Relaxed crystal structures

Cs2CeBr6 (P-3m1), relaxed in r2SCAN+rVV10:
{"group": "P-3m1", "cell": {"a": 7.763, "c": 6.298}, "sites": [["Cs", "2d", "1/3", "2/3", 0.2546], ["Ce", "1a", 0, 0, 0], ["Br", "6i", 0.171, 0.829, 0.7531]]}

Ca2PdBr6 (C2/m), relaxed in r2SCAN+rVV10:
{"group": "C2/m", "cell": {"a": 7.71, "b": 11.179, "c": 6.278, "beta": 98.4}, "sites": [["Ca", "4h", 0, 0.3297, 0.5], ["Pd", "2a", 0, 0, 0], ["Br", "4i", 0.6496, 0, 0.2589], ["Br", "8j", 0.1548, 0.1619, 0.2212]]}

CaBr2 (P-31m), relaxed in r2SCAN+rVV10:
{"group": "P-31m", "cell": {"a": 7.204, "c": 6.377}, "sites": [["Ca", "2d", "1/3", "2/3", 0.5], ["Ca", "1a", 0, 0, 0], ["Br", "6k", 0.3383, 0, 0.2476]]}

Zn2PdBr6 (C2), relaxed in r2SCAN+rVV10:
{"group": "C2", "cell": {"a": 11.162, "b": 5.894, "c": 7.958, "beta": 99.84}, "sites": [["Pd", "2a", 0, 0, 0], ["Zn", "4c", 0.2857, 0.2547, 0.3474], ["Br", "4c", 0.218, -0.0115, 0.1216], ["Br", "4c", 0.9462, 0.0112, 0.2851], ["Br", "4c", 0.3659, 0.0152, 0.5915]]}

K2CeBr6 (P-31m), relaxed in r2SCAN+rVV10:
{"group": "P-31m", "cell": {"a": 7.704, "c": 6.644}, "sites": [["K", "2d", "1/3", "2/3", 0.5], ["Ce", "1a", 0, 0, 0], ["Br", "6k", 0.3001, 0, 0.2336]]}

Ca2RuBr6 (P-31m), relaxed in r2SCAN:
{"group": "P-31m", "cell": {"a": 6.93, "c": 6.077}, "sites": [["Ca", "2d", "1/3", "2/3", 0.5], ["Ru", "1a", 0, 0, 0], ["Br", "6k", 0.3125, 0, 0.2312]]}

Cs2CeBr6 (P-31m), relaxed in r2SCAN+rVV10:
{"group": "P-31m", "cell": {"a": 8.465, "c": 6.629}, "sites": [["Cs", "2d", "1/3", "2/3", 0.5], ["Ce", "1a", 0, 0, 0], ["Br", "6k", 0.2727, 0, 0.2349]]}

Na2ZrBr6 (P-31m), relaxed in r2SCAN+rVV10:
{"group": "P-31m", "cell": {"a": 6.952, "c": 6.314}, "sites": [["Na", "2d", "1/3", "2/3", 0.5], ["Zr", "1a", 0, 0, 0], ["Br", "6k", 0.3128, 0, 0.2349]]}
